Relaxed point defects in MgZnTeSe (R3m)

Each is one defect in a periodic cell, named by the atoms that it adds and removes. Nearby atoms may have rearranged, and its site needn't be the most stable one. Unless it was free, the lattice is the bulk crystal's, which may come from another functional.

One Se vacancy (Mg12Se11Te12Zn12, charge +2), relaxed in r2SCAN+rVV10:
47
Lattice="-8.5254 2.4611 -6.9391 -2.1314 -8.6138 -6.9391 -10.6568 1.2305 6.9391" pbc="T T T"
Zn -10.643 -3.636 -10.688
Te -12.743 -4.943 -9.797
Te -8.545 -4.932 -9.808
Mg -13.327 -4.635 -7.178
Mg -7.951 -4.586 -7.189
Mg -10.657 -1.223 -6.983
Mg -17.088 -4.925 -6.905
Mg -14.865 -1.198 -6.899
Mg -8.579 2.431 -6.933
Se -6.339 -6.179 -6.15
Se -17.014 -2.442 -6.216
Se -10.693 1.21 -6.188
Se -14.973 -6.192 -6.145
Se -12.76 -2.444 -6.135
Se -8.521 -2.394 -6.143
Zn -17.051 -2.467 -3.774
Zn -10.717 1.205 -3.752
Zn -14.933 -6.102 -3.689
Zn -6.354 -6.109 -3.699
Zn -12.854 -2.461 -3.677
Zn -8.469 -2.453 -3.69
Zn -4.261 -2.463 -3.735
Zn -14.949 1.178 -3.686
Zn -6.346 1.217 -3.74
Zn -10.627 -6.138 -3.041
Te -8.536 0.051 -2.862
Te -8.45 -7.426 -2.794
Te -14.956 -3.682 -2.779
Te -6.374 -3.684 -2.764
Te -2.136 -3.677 -2.821
Te -10.66 -3.606 -2.792
Te -17.054 -0.036 -2.785
Te -12.802 -0.009 -2.795
Te -4.251 -0.008 -2.823
Mg -8.55 -0.61 -0.239
Mg -14.86 -3.707 0.022
Mg -10.675 -3.72 0.033
Mg -12.837 -0.028 -0.017
Mg -4.255 -0.002 -0.048
Mg -17.033 0.062 0.018
Se -12.773 -4.963 0.751
Se -10.721 -1.256 0.797
Se -14.953 -1.249 0.759
Se -6.365 -1.211 0.799
Se -17.081 2.495 0.757
Zn -10.623 -1.265 3.256
Te -10.69 1.211 4.122

One Se vacancy (Mg12Se11Te12Zn12, charge -2), loosely relaxed in r2SCAN+rVV10:
47
Lattice="-8.5254 2.4611 -6.9391 -2.1314 -8.6138 -6.9391 -10.6568 1.2305 6.9391" pbc="T T T"
Zn -10.668 -3.733 -10.693
Te -12.821 -4.859 -9.712
Te -8.544 -4.894 -9.677
Mg -16.897 -4.937 -6.954
Mg -4.421 -4.919 -6.927
Mg -10.677 -1.202 -6.885
Mg -12.191 -4.866 -6.813
Mg -9.171 -4.816 -6.777
Se -14.68 -6.095 -6.198
Se -6.656 -6.044 -6.215
Se -17.089 -2.465 -6.188
Se -12.819 -2.387 -6.144
Se -8.499 -2.316 -6.097
Se -10.642 1.288 -6.138
Zn -10.631 -6.773 -4.756
Zn -6.459 -6.164 -3.75
Zn -14.839 -6.165 -3.734
Zn -17.066 -2.469 -3.716
Zn -12.704 -2.489 -3.682
Zn -4.255 -2.444 -3.668
Zn -14.865 1.264 -3.679
Zn -10.629 1.289 -3.654
Zn -6.41 1.261 -3.653
Zn -8.596 -2.405 -3.62
Te -10.63 -3.927 -2.979
Te -8.596 -7.35 -2.811
Te -14.922 -3.685 -2.796
Te -6.409 -3.676 -2.797
Te -2.135 -3.72 -2.777
Te -17.038 0.007 -2.797
Te -12.753 -0.018 -2.765
Te -4.232 0.038 -2.787
Te -8.535 0.062 -2.618
Mg -10.712 -3.78 -0.177
Mg -6.413 -3.7 0.004
Mg -12.738 0.036 0.04
Mg -17.027 0.054 0.017
Mg -4.273 0.083 0.046
Mg -8.527 0.013 0.314
Se -12.878 -4.916 0.717
Se -10.705 -1.366 0.745
Se -6.324 -1.278 0.792
Se -14.903 -1.206 0.79
Se -16.983 2.513 0.801
Zn -10.679 -1.231 3.225
Te -10.571 1.236 4.088
Mg -10.628 1.227 6.89

One Se vacancy (Mg12Se11Te12Zn12, charge -1, atomic moments summing to 0.3 μB), relaxed in r2SCAN+rVV10:
47
Lattice="-8.5254 2.4611 -6.9391 -2.1314 -8.6138 -6.9391 -10.6568 1.2305 6.9391" pbc="T T T"
Zn -10.659 -3.698 -10.665
Te -12.786 -4.891 -9.682
Te -8.575 -4.925 -9.636
Mg -16.978 -4.936 -6.982
Mg -4.377 -4.921 -6.929
Mg -14.951 -1.249 -6.915
Mg -10.667 -1.188 -6.9
Mg -6.403 -1.219 -6.922
Mg -12.394 -4.916 -6.805
Mg -8.973 -4.922 -6.744
Se -14.756 -6.101 -6.227
Se -6.586 -6.083 -6.173
Se -17.097 -2.485 -6.153
Se -12.797 -2.421 -6.161
Se -10.614 1.293 -6.159
Se -8.538 -2.402 -6.101
Zn -10.642 -6.461 -4.644
Zn -14.866 -6.159 -3.757
Zn -6.431 -6.175 -3.695
Zn -17.086 -2.474 -3.669
Zn -12.715 -2.495 -3.693
Zn -4.261 -2.443 -3.684
Zn -14.866 1.242 -3.687
Zn -6.413 1.241 -3.659
Zn -10.619 1.267 -3.674
Zn -8.579 -2.43 -3.616
Te -10.636 -3.929 -2.976
Te -8.619 -7.349 -2.864
Te -14.923 -3.692 -2.8
Te -6.4 -3.687 -2.782
Te -2.13 -3.688 -2.785
Te -17.044 0.008 -2.795
Te -12.751 -0.026 -2.788
Te -4.229 0.031 -2.792
Te -8.533 0.043 -2.627
Mg -12.737 -7.358 -0.091
Mg -10.682 -3.749 -0.142
Mg -12.754 0.019 0.017
Mg -4.262 0.05 0.035
Mg -8.501 0.133 0.31
Se -12.842 -4.905 0.74
Se -10.653 -1.295 0.721
Se -6.356 -1.255 0.784
Se -14.913 -1.214 0.779
Se -17.019 2.482 0.795
Zn -10.669 -1.233 3.196
Te -10.559 1.253 4.01

One Se vacancy (Mg12Se11Te12Zn12, charge -3, atomic moments summing to 0.3 μB), loosely relaxed in r2SCAN+rVV10:
47
Lattice="-8.5254 2.4611 -6.9391 -2.1314 -8.6138 -6.9391 -10.6568 1.2305 6.9391" pbc="T T T"
Zn -10.681 -3.734 -10.643
Te -8.515 -4.896 -9.73
Te -12.814 -4.876 -9.647
Mg -16.928 -4.942 -7.01
Mg -9.173 -5.079 -6.866
Mg -4.365 -4.922 -6.925
Mg -14.908 -1.235 -6.947
Mg -10.65 -1.241 -6.884
Mg -6.403 -1.216 -6.927
Mg -8.53 2.454 -6.925
Mg -12.177 -4.93 -6.67
Se -14.746 -6.099 -6.189
Se -6.559 -6.068 -6.216
Se -17.061 -2.464 -6.216
Se -8.502 -2.455 -6.171
Se -12.804 -2.4 -6.137
Se -10.662 1.251 -6.098
Zn -10.852 -6.582 -4.777
Zn -14.857 -6.174 -3.727
Zn -6.43 -6.203 -3.746
Zn -17.056 -2.461 -3.744
Zn -12.696 -2.476 -3.675
Zn -8.598 -2.43 -3.693
Zn -4.261 -2.446 -3.667
Zn -14.891 1.306 -3.691
Zn -6.426 1.255 -3.675
Zn -10.64 1.28 -3.615
Te -8.644 -7.303 -2.859
Te -10.632 -3.883 -2.916
Te -14.917 -3.68 -2.8
Te -6.408 -3.693 -2.813
Te -2.128 -3.704 -2.783
Te -17.04 0.009 -2.806
Te -12.789 -0.002 -2.753
Te -4.255 0.035 -2.784
Te -8.528 0.016 -2.678
Mg -10.675 -3.699 -0.132
Mg -4.274 0.065 0.049
Mg -12.724 0.037 0.052
Mg -8.396 0.255 0.272
Se -10.614 -1.263 0.731
Se -12.833 -4.899 0.756
Se -6.331 -1.279 0.786
Se -14.899 -1.204 0.788
Se -16.997 2.487 0.779
Zn -10.666 -1.198 3.205
Te -10.644 1.217 4.191

One Te vacancy (Mg12Se12Te11Zn12, charge +2), relaxed in r2SCAN+rVV10:
47
Lattice="-8.5254 2.4611 -6.9391 -2.1314 -8.6138 -6.9391 -10.6568 1.2305 6.9391" pbc="T T T"
Zn -11.132 -3.424 -10.847
Te -12.773 -4.984 -9.707
Mg -17.019 -4.94 -6.947
Mg -12.787 -4.897 -6.898
Mg -10.707 -1.256 -6.908
Mg -8.57 2.438 -6.934
Se -14.906 -6.158 -6.204
Se -10.669 -6.159 -6.173
Se -6.345 -6.176 -6.165
Mg -8.505 -4.909 -6.248
Se -17.066 -2.469 -6.214
Se -12.825 -2.459 -6.159
Se -8.523 -2.405 -6.172
Se -10.684 1.214 -6.209
Zn -16.586 -2.193 -3.907
Zn -6.399 0.67 -3.905
Zn -14.899 -6.172 -3.782
Zn -10.709 1.208 -3.786
Zn -10.692 -6.17 -3.7
Zn -6.364 -6.174 -3.683
Zn -12.764 -2.457 -3.702
Zn -8.53 -2.422 -3.692
Zn -4.243 -2.449 -3.711
Zn -14.913 1.25 -3.713
Te -8.534 -7.369 -2.81
Te -14.914 -3.738 -2.801
Te -10.644 -3.699 -2.807
Te -6.387 -3.687 -2.843
Te -2.095 -3.673 -2.78
Te -17.085 0.03 -2.794
Te -12.806 -0.006 -2.805
Te -8.585 0.046 -2.769
Te -4.223 0.023 -2.768
Mg -6.396 -3.693 -0.058
Mg -14.925 -3.649 -0.021
Mg -10.658 -3.649 -0.005
Mg -17.017 -0.022 -0.02
Mg -12.784 0.004 -0.017
Mg -8.505 -0.01 0.042
Mg -4.307 -0.028 0.037
Se -12.786 -4.924 0.725
Se -10.658 -1.212 0.736
Se -17.055 2.468 0.729
Se -6.411 -1.261 0.774
Se -14.901 -1.219 0.775
Zn -10.658 -1.199 3.16
Te -10.678 1.218 4.147

One Te vacancy (Mg12Se12Te11Zn12, charge -2), loosely relaxed in r2SCAN+rVV10:
47
Lattice="-8.5254 2.4611 -6.9391 -2.1314 -8.6138 -6.9391 -10.6568 1.2305 6.9391" pbc="T T T"
Zn -10.148 -3.592 -10.761
Zn -8.27 -6.633 -9.88
Te -12.493 -4.887 -9.806
Mg -8.41 -5.182 -7.464
Mg -12.743 -4.956 -6.996
Mg -10.641 -1.293 -6.978
Mg -21.225 -4.914 -6.913
Mg -17.094 -4.922 -6.895
Mg -15.036 -1.302 -6.893
Mg -6.444 -1.083 -6.881
Se -8.503 -2.626 -6.354
Se -10.568 -6.17 -6.256
Se -6.368 -6.216 -6.174
Se -14.892 -6.139 -6.16
Se -12.83 -2.483 -6.195
Se -17.188 -2.489 -6.086
Se -10.577 1.164 -6.146
Zn -8.514 -2.459 -3.861
Zn -10.526 -6.13 -3.767
Zn -6.233 -6.206 -3.699
Zn -12.956 -2.52 -3.7
Zn -4.299 -2.424 -3.712
Zn -14.98 1.124 -3.67
Zn -10.534 1.206 -3.662
Zn -14.89 -6.086 -3.628
Zn -18.389 -2.659 -3.626
Te -15.212 -3.597 -2.884
Te -10.69 -3.641 -2.893
Te -8.442 -7.448 -2.797
Te -6.43 -3.731 -2.805
Te -2.162 -3.625 -2.838
Te -17.123 -0.137 -2.758
Te -12.753 -0.022 -2.798
Te -8.362 0.004 -2.847
Te -4.224 -0.005 -2.757
Mg -14.974 -3.668 -0.118
Mg -10.686 -3.701 -0.076
Mg -8.523 -0.046 -0.062
Mg -4.194 -0.081 0.013
Mg -12.801 0.005 0.027
Se -12.848 -4.876 0.64
Se -6.391 -1.282 0.787
Se -14.968 -1.201 0.754
Se -10.658 -1.238 0.773
Se -17.029 2.57 1.041
Zn -10.616 -1.196 3.274
Te -10.568 1.282 4.126

One Te vacancy (Mg12Se12Te11Zn12, charge +1, atomic moments summing to 0.3 μB), loosely relaxed in r2SCAN+rVV10:
47
Lattice="-8.5254 2.4611 -6.9391 -2.1314 -8.6138 -6.9391 -10.6568 1.2305 6.9391" pbc="T T T"
Te -12.759 -5.004 -9.693
Mg -17.022 -4.939 -6.955
Mg -12.781 -4.898 -6.906
Mg -4.234 -4.903 -6.861
Mg -10.679 -1.243 -6.923
Mg -8.554 2.42 -6.934
Mg -8.507 -4.908 -6.353
Se -6.366 -6.179 -6.161
Se -14.902 -6.145 -6.181
Se -17.041 -2.469 -6.23
Se -12.799 -2.462 -6.155
Se -8.51 -2.412 -6.161
Se -10.681 1.217 -6.168
Se -10.66 -6.145 -6.148
Zn -2.924 -5.714 -4.104
Zn -16.654 -2.22 -3.898
Zn -6.377 0.681 -3.907
Zn -14.916 -6.156 -3.743
Zn -10.723 -6.158 -3.661
Zn -6.342 -6.208 -3.66
Zn -12.821 -2.504 -3.683
Zn -4.217 -2.488 -3.725
Zn -8.498 -2.405 -3.664
Zn -14.913 1.239 -3.706
Zn -10.731 1.194 -3.72
Te -8.548 -7.383 -2.809
Te -14.97 -3.739 -2.753
Te -10.648 -3.672 -2.818
Te -6.364 -3.702 -2.839
Te -2.066 -3.682 -2.777
Te -17.088 0.02 -2.807
Te -12.826 -0.038 -2.803
Te -4.218 0.001 -2.767
Te -8.557 0.066 -2.765
Mg -6.368 -3.694 -0.056
Mg -10.623 -3.653 -0.027
Mg -17.012 -0.027 -0.027
Mg -12.761 0.022 -0.022
Mg -8.487 0.008 0.041
Mg -4.292 -0.017 0.032
Se -12.704 -4.957 0.642
Se -10.634 -1.205 0.737
Se -17.039 2.459 0.72
Se -6.398 -1.258 0.77
Se -14.878 -1.194 0.755
Zn -10.658 -1.201 3.182
Te -10.689 1.223 4.152

One Te vacancy (Mg12Se12Te11Zn12, charge -1, atomic moments summing to 0.5 μB), relaxed in r2SCAN+rVV10:
47
Lattice="-8.5254 2.4611 -6.9391 -2.1314 -8.6138 -6.9391 -10.6568 1.2305 6.9391" pbc="T T T"
Zn -8.276 -6.894 -10.667
Zn -10.114 -3.723 -10.667
Te -12.529 -4.867 -9.776
Mg -17.057 -4.934 -6.998
Mg -12.788 -4.904 -6.98
Mg -10.706 -1.213 -6.971
Mg -15.047 -1.303 -6.871
Mg -8.483 -4.893 -6.48
Se -6.339 -6.18 -6.182
Se -14.903 -6.135 -6.176
Se -10.643 -6.143 -6.167
Se -12.836 -2.454 -6.176
Se -8.521 -2.394 -6.179
Se -10.648 1.237 -6.162
Se -17.189 -2.543 -6.125
Zn -18.282 -3.184 -3.782
Zn -6.232 -6.18 -3.684
Zn -14.885 -6.076 -3.666
Zn -10.579 -6.105 -3.655
Zn -12.944 -2.492 -3.686
Zn -4.247 -2.456 -3.693
Zn -8.477 -2.291 -3.681
Zn -15.018 1.103 -3.677
Zn -10.617 1.261 -3.682
Te -8.447 -7.444 -2.863
Te -15.183 -3.614 -2.869
Te -10.667 -3.587 -2.857
Te -17.119 -0.264 -2.865
Te -6.418 -3.7 -2.782
Te -2.106 -3.694 -2.82
Te -12.771 0 -2.792
Te -4.25 0.022 -2.822
Te -8.353 0.211 -2.84
Mg -14.884 -3.675 -0.108
Mg -10.667 -3.687 -0.054
Mg -17.014 0.022 -0.106
Mg -12.767 -7.371 -0.028
Mg -12.775 0.007 0.027
Mg -8.51 -0.007 -0.041
Mg -4.276 -0.05 -0.033
Se -12.781 -4.914 0.725
Se -17.043 2.461 0.724
Se -6.414 -1.275 0.772
Se -14.918 -1.233 0.768
Se -10.633 -1.221 0.769
Zn -10.576 -1.23 3.283
Te -10.606 1.265 4.114

One Te vacancy (Mg12Se12Te11Zn12, charge -3, atomic moments summing to 0.4 μB), loosely relaxed in r2SCAN+rVV10:
47
Lattice="-8.5254 2.4611 -6.9391 -2.1314 -8.6138 -6.9391 -10.6568 1.2305 6.9391" pbc="T T T"
Zn -9.941 -3.671 -10.509
Zn -8.078 -6.433 -9.757
Te -12.538 -4.855 -9.768
Mg -8.565 -5.058 -7.404
Mg -12.782 -4.942 -6.98
Mg -10.656 -1.234 -6.968
Mg -17.126 -4.97 -6.937
Mg -21.245 -4.917 -6.906
Se -8.545 -2.563 -6.274
Se -14.919 -6.157 -6.165
Se -10.649 -6.165 -6.176
Se -6.413 -6.17 -6.179
Se -17.133 -2.505 -6.233
Se -12.826 -2.463 -6.185
Se -10.628 1.216 -6.124
Zn -18.195 -2.942 -3.765
Zn -8.512 -2.361 -3.782
Zn -6.254 -6.214 -3.72
Zn -10.576 -6.126 -3.71
Zn -12.927 -2.505 -3.684
Zn -4.284 -2.432 -3.736
Zn -15.009 1.122 -3.692
Zn -14.907 -6.116 -3.641
Zn -10.539 1.249 -3.628
Te -15.153 -3.622 -2.877
Te -10.68 -3.623 -2.857
Te -17.122 -0.229 -2.864
Te -8.467 -7.456 -2.827
Te -6.424 -3.719 -2.836
Te -2.165 -3.641 -2.825
Te -12.765 0.001 -2.803
Te -4.26 0 -2.796
Te -8.33 0.105 -2.844
Mg -14.935 -3.734 -0.093
Mg -8.536 -0.01 -0.073
Mg -17.109 0.064 -0.068
Mg -10.704 -3.72 -0.039
Mg -6.478 -3.74 -0.018
Mg -12.808 -0.012 0.015
Mg -4.231 -0.021 -0.019
Se -14.962 -1.241 0.724
Se -12.82 -4.908 0.753
Se -6.404 -1.267 0.759
Se -10.661 -1.238 0.771
Se -17.057 2.449 0.833
Zn -10.618 -1.227 3.287
Te -10.604 1.258 4.143

One Mg vacancy (Mg11Se12Te12Zn12, charge -2), relaxed in r2SCAN+rVV10:
47
Lattice="-8.5254 2.4611 -6.9391 -2.1314 -8.6138 -6.9391 -10.6568 1.2305 6.9391" pbc="T T T"
Zn -10.637 -3.672 -10.778
Te -12.763 -4.927 -9.753
Te -8.529 -4.926 -9.749
Mg -12.787 -4.931 -6.958
Mg -8.507 -4.914 -6.954
Mg -17.117 -4.976 -6.897
Mg -14.922 -1.234 -6.929
Mg -10.668 -1.151 -6.91
Se -14.914 -6.152 -6.167
Se -10.647 -6.15 -6.176
Se -6.387 -6.157 -6.182
Se -17.049 -2.465 -6.185
Se -12.788 -2.472 -6.167
Se -8.525 -2.454 -6.184
Se -10.598 1.259 -6.215
Zn -10.655 1.227 -3.827
Zn -6.357 1.237 -3.835
Zn -14.825 -6.222 -3.683
Zn -10.756 -6.212 -3.692
Zn -6.378 -6.17 -3.719
Zn -17.045 -2.464 -3.718
Zn -12.802 -2.474 -3.688
Zn -8.526 -2.448 -3.722
Zn -4.234 -2.443 -3.698
Zn -14.928 1.226 -3.691
Te -8.532 -7.372 -2.8
Te -14.932 -3.713 -2.792
Te -10.649 -3.702 -2.801
Te -6.388 -3.698 -2.8
Te -2.118 -3.704 -2.8
Te -17.063 -0.002 -2.794
Te -12.781 -0.003 -2.791
Te -8.515 0.02 -2.819
Te -4.261 0.016 -2.793
Mg -14.835 -3.733 0.043
Mg -10.731 -3.727 0.041
Mg -12.794 -0.006 0.019
Mg -8.53 0.001 -0.02
Mg -4.193 -0.05 0.033
Mg -17.043 0.092 0.041
Se -12.778 -5.01 0.713
Se -17.121 2.51 0.716
Se -14.93 -1.238 0.771
Se -10.651 -1.23 0.767
Se -6.398 -1.226 0.772
Zn -10.66 -1.121 3.251
Te -10.654 1.225 4.317

One Zn vacancy (Mg12Se12Te12Zn11, charge -2), loosely relaxed in r2SCAN+rVV10:
47
Lattice="-8.5254 2.4611 -6.9391 -2.1314 -8.6138 -6.9391 -10.6568 1.2305 6.9391" pbc="T T T"
Zn -10.657 -3.699 -10.67
Te -8.513 -4.915 -9.751
Te -12.801 -4.91 -9.743
Mg -17.028 -4.93 -7.054
Mg -12.725 -4.971 -6.916
Mg -8.599 -4.967 -6.924
Mg -4.264 -4.935 -6.947
Mg -10.663 -1.256 -6.924
Mg -14.91 -1.229 -6.924
Mg -6.402 -1.231 -6.945
Se -10.658 -6.158 -6.172
Se -14.925 -6.148 -6.169
Se -6.399 -6.146 -6.169
Se -17.049 -2.466 -6.185
Se -12.79 -2.476 -6.153
Se -8.519 -2.473 -6.165
Se -10.665 1.221 -6.165
Zn -14.84 -6.215 -3.681
Zn -6.478 -6.206 -3.667
Zn -8.608 -2.51 -3.662
Zn -4.26 -2.468 -3.699
Zn -17.027 -2.445 -3.726
Zn -10.649 1.229 -3.687
Zn -6.404 1.237 -3.73
Zn -12.669 -2.516 -3.647
Zn -14.892 1.35 -3.644
Te -8.675 -7.278 -2.857
Te -10.632 -3.879 -2.853
Te -14.912 -3.7 -2.808
Te -6.389 -3.697 -2.795
Te -2.122 -3.699 -2.798
Te -17.043 0.01 -2.804
Te -12.791 -0.015 -2.8
Te -8.521 -0.021 -2.802
Te -4.265 0.007 -2.802
Mg -10.645 -3.672 -0.112
Mg -12.759 0.011 0.002
Mg -4.283 0.001 0.013
Mg -8.533 0.071 0.027
Se -12.778 -4.93 0.748
Se -17.052 2.469 0.747
Se -14.91 -1.23 0.766
Se -10.652 -1.243 0.775
Se -6.402 -1.23 0.789
Zn -10.657 -1.14 3.268
Te -10.547 1.29 4.091
Mg -10.68 1.215 6.831

One Zn vacancy (Mg12Se12Te12Zn11, charge -1, atomic moments summing to 0.6 μB), relaxed in r2SCAN+rVV10:
47
Lattice="-8.5254 2.4611 -6.9391 -2.1314 -8.6138 -6.9391 -10.6568 1.2305 6.9391" pbc="T T T"
Zn -10.657 -3.677 -10.661
Te -12.833 -4.884 -9.753
Te -8.534 -4.937 -9.75
Mg -17.034 -4.927 -7.032
Mg -12.721 -4.956 -6.933
Mg -8.631 -4.988 -6.925
Mg -4.284 -4.938 -6.938
Mg -14.91 -1.228 -6.907
Mg -10.66 -1.241 -6.911
Mg -6.414 -1.247 -6.937
Se -14.916 -6.144 -6.185
Se -6.424 -6.15 -6.177
Se -17.052 -2.467 -6.18
Se -12.785 -2.468 -6.157
Se -8.535 -2.494 -6.173
Se -10.639 1.236 -6.166
Se -10.688 -6.175 -6.146
Zn -6.51 -6.193 -3.698
Zn -14.831 -6.127 -3.729
Zn -8.61 -2.551 -3.695
Zn -17.051 -2.465 -3.728
Zn -12.673 -2.483 -3.661
Zn -4.256 -2.465 -3.723
Zn -6.372 1.211 -3.721
Zn -14.886 1.336 -3.656
Zn -10.624 1.25 -3.686
Te -8.733 -7.3 -2.844
Te -10.684 -3.912 -2.842
Te -14.91 -3.672 -2.804
Te -6.402 -3.706 -2.792
Te -2.104 -3.651 -2.798
Te -8.517 -0.063 -2.815
Te -17.03 -0.006 -2.799
Te -12.777 0.003 -2.805
Te -4.205 -0.004 -2.794
Mg -10.648 -3.68 -0.09
Mg -12.767 -7.375 -0.009
Mg -12.768 0.008 -0.003
Mg -4.269 -0.003 0.029
Mg -8.517 0.068 0.008
Se -12.786 -4.906 0.761
Se -14.916 -1.234 0.759
Se -10.645 -1.237 0.751
Se -6.394 -1.228 0.787
Se -17.033 2.448 0.761
Zn -10.588 -1.173 3.208
Te -10.553 1.286 4.126

One interstitial Se atom (Mg12Se13Te12Zn12, charge -2), loosely relaxed in r2SCAN+rVV10:
49
Lattice="-8.5254 2.4611 -6.9391 -2.1314 -8.6138 -6.9391 -10.6568 1.2305 6.9391" pbc="T T T"
Zn -10.616 -3.714 -10.757
Te -8.554 -4.969 -9.758
Te -12.779 -4.835 -9.739
Mg -10.863 -1.151 -6.997
Mg -12.742 -4.965 -6.944
Mg -4.318 -4.978 -6.873
Mg -17.005 -4.895 -6.896
Mg -8.492 -4.924 -6.945
Mg -6.449 -1.279 -6.876
Mg -14.815 -1.193 -6.938
Se -6.425 -6.331 -6.295
Se -14.88 -6.197 -6.298
Se -8.672 -2.431 -6.292
Se -10.609 -6.146 -6.173
Se -16.992 -2.447 -6.125
Se -10.461 1.32 -6.012
Se -12.819 -2.698 -5.931
Zn -6.474 -6.277 -3.858
Zn -14.847 -6.043 -3.861
Zn -8.645 -2.511 -3.855
Zn -6.365 1.232 -3.816
Zn -10.645 -6.164 -3.708
Zn -17.062 -2.486 -3.671
Zn -12.802 -2.491 -3.551
Zn -14.936 1.21 -3.556
Zn -10.505 1.291 -3.606
Zn -4.263 -2.491 -3.507
Te -6.627 -3.857 -3.04
Te -1.915 -3.748 -3.023
Te -4.173 0.178 -3.021
Te -8.426 -0.075 -2.799
Te -12.72 0.021 -2.785
Te -8.552 -7.404 -2.734
Te -14.949 -3.69 -2.718
Te -10.669 -3.727 -2.727
Te -17.046 -0.048 -2.72
Se -4.347 -2.534 -1.019
Mg -12.741 -7.375 -0.074
Mg -4.277 -0.254 -0.058
Mg -10.592 -3.69 0.048
Mg -12.888 -0.076 0
Mg -8.524 0.032 -0.004
Se -10.661 -1.2 0.647
Se -12.758 -4.925 0.67
Se -17.023 2.459 0.669
Se -14.99 -1.293 0.82
Se -6.596 -1.168 1.006
Zn -10.515 -1.24 3.088
Te -10.662 1.213 4.054

One interstitial Se atom (Mg12Se13Te12Zn12, charge -1, atomic moments summing to 0.7 μB), loosely relaxed in r2SCAN+rVV10:
49
Lattice="-8.5254 2.4611 -6.9391 -2.1314 -8.6138 -6.9391 -10.6568 1.2305 6.9391" pbc="T T T"
Zn -10.642 -3.744 -10.751
Te -8.543 -4.961 -9.774
Te -12.789 -4.853 -9.718
Mg -8.513 -4.938 -6.959
Mg -10.766 -1.137 -6.968
Mg -4.299 -4.971 -6.9
Mg -17.011 -4.907 -6.919
Mg -12.754 -4.93 -6.924
Mg -6.436 -1.27 -6.899
Se -6.417 -6.281 -6.279
Se -14.885 -6.176 -6.251
Se -8.629 -2.45 -6.278
Se -10.631 -6.155 -6.178
Se -17.004 -2.455 -6.168
Se -12.815 -2.598 -5.986
Se -10.448 1.327 -5.978
Zn -6.451 -6.276 -3.842
Zn -14.858 -6.099 -3.812
Zn -8.65 -2.488 -3.843
Zn -6.41 1.225 -3.8
Zn -10.653 -6.17 -3.718
Zn -17.054 -2.483 -3.719
Zn -12.815 -2.484 -3.582
Zn -4.323 -2.521 -3.64
Zn -14.935 1.191 -3.578
Zn -10.539 1.273 -3.573
Te -6.604 -3.834 -3.021
Te -1.993 -3.76 -2.978
Te -4.225 0.116 -2.965
Te -8.549 -7.41 -2.764
Te -10.679 -3.728 -2.762
Te -8.452 -0.077 -2.777
Te -12.739 0.004 -2.766
Te -14.96 -3.707 -2.748
Te -17.063 -0.056 -2.744
Se -4.272 -2.484 -0.993
Mg -6.345 -3.673 -0.089
Mg -12.723 -7.37 -0.042
Mg -10.605 -3.694 0.02
Mg -4.223 -0.177 -0.012
Mg -12.832 -0.045 0.014
Mg -8.504 0.007 0.016
Se -12.761 -4.917 0.684
Se -10.644 -1.219 0.687
Se -17.013 2.448 0.692
Se -14.958 -1.275 0.783
Se -6.519 -1.206 0.962
Zn -10.562 -1.238 3.127
Te -10.663 1.201 4.09

One interstitial Te atom (Mg12Se12Te13Zn12, charge -2), loosely relaxed in r2SCAN+rVV10:
49
Lattice="-8.5254 2.4611 -6.9391 -2.1314 -8.6138 -6.9391 -10.6568 1.2305 6.9391" pbc="T T T"
Zn -10.614 -3.556 -10.759
Te -12.627 -4.861 -9.817
Te -8.536 -4.806 -9.707
Mg -4.339 -5.461 -7.241
Mg -12.376 -4.748 -7.056
Mg -8.325 -4.892 -6.898
Mg -10.474 -1.164 -6.904
Se -14.431 -6.069 -6.846
Mg -14.931 -1.317 -6.813
Mg -16.892 -5.237 -6.708
Se -17.027 -2.632 -6.16
Se -12.64 -2.361 -6.227
Se -10.658 1.293 -6.18
Se -10.44 -6.151 -6.141
Se -8.39 -2.432 -6.089
Se -6.375 -6.158 -5.842
Zn -14.726 -6.228 -4.417
Zn -12.815 -2.506 -3.77
Zn -10.585 -6.185 -3.673
Zn -16.981 -2.443 -3.691
Zn -10.635 1.268 -3.739
Zn -8.523 -2.437 -3.649
Zn -6.408 1.289 -3.59
Zn -15.039 1.205 -3.5
Zn -6.329 -6.065 -3.419
Te -14.901 -3.974 -3.148
Zn -4.268 -2.017 -2.998
Te -12.772 -0.017 -2.941
Te -10.653 -3.696 -2.808
Te -8.578 0.029 -2.757
Te -2.16 -3.613 -2.736
Te -17.178 -0.002 -2.698
Te -8.508 -7.383 -2.637
Te -6.375 -3.572 -2.646
Te -4.542 0.378 -1.98
Se -15.022 -1.813 -0.293
Mg -12.859 -0.336 -0.193
Mg -10.555 -3.769 -0.022
Mg -8.54 0.009 0.031
Mg -16.761 -0.055 0.201
Mg -4.481 -0.041 0.632
Se -12.718 -4.946 0.679
Se -10.63 -1.316 0.713
Se -17.164 2.493 0.845
Se -6.6 -1.369 0.998
Te -14.331 0.586 1.838
Zn -10.677 -1.229 3.175
Te -10.671 1.249 4.028
Mg -10.657 1.237 6.857
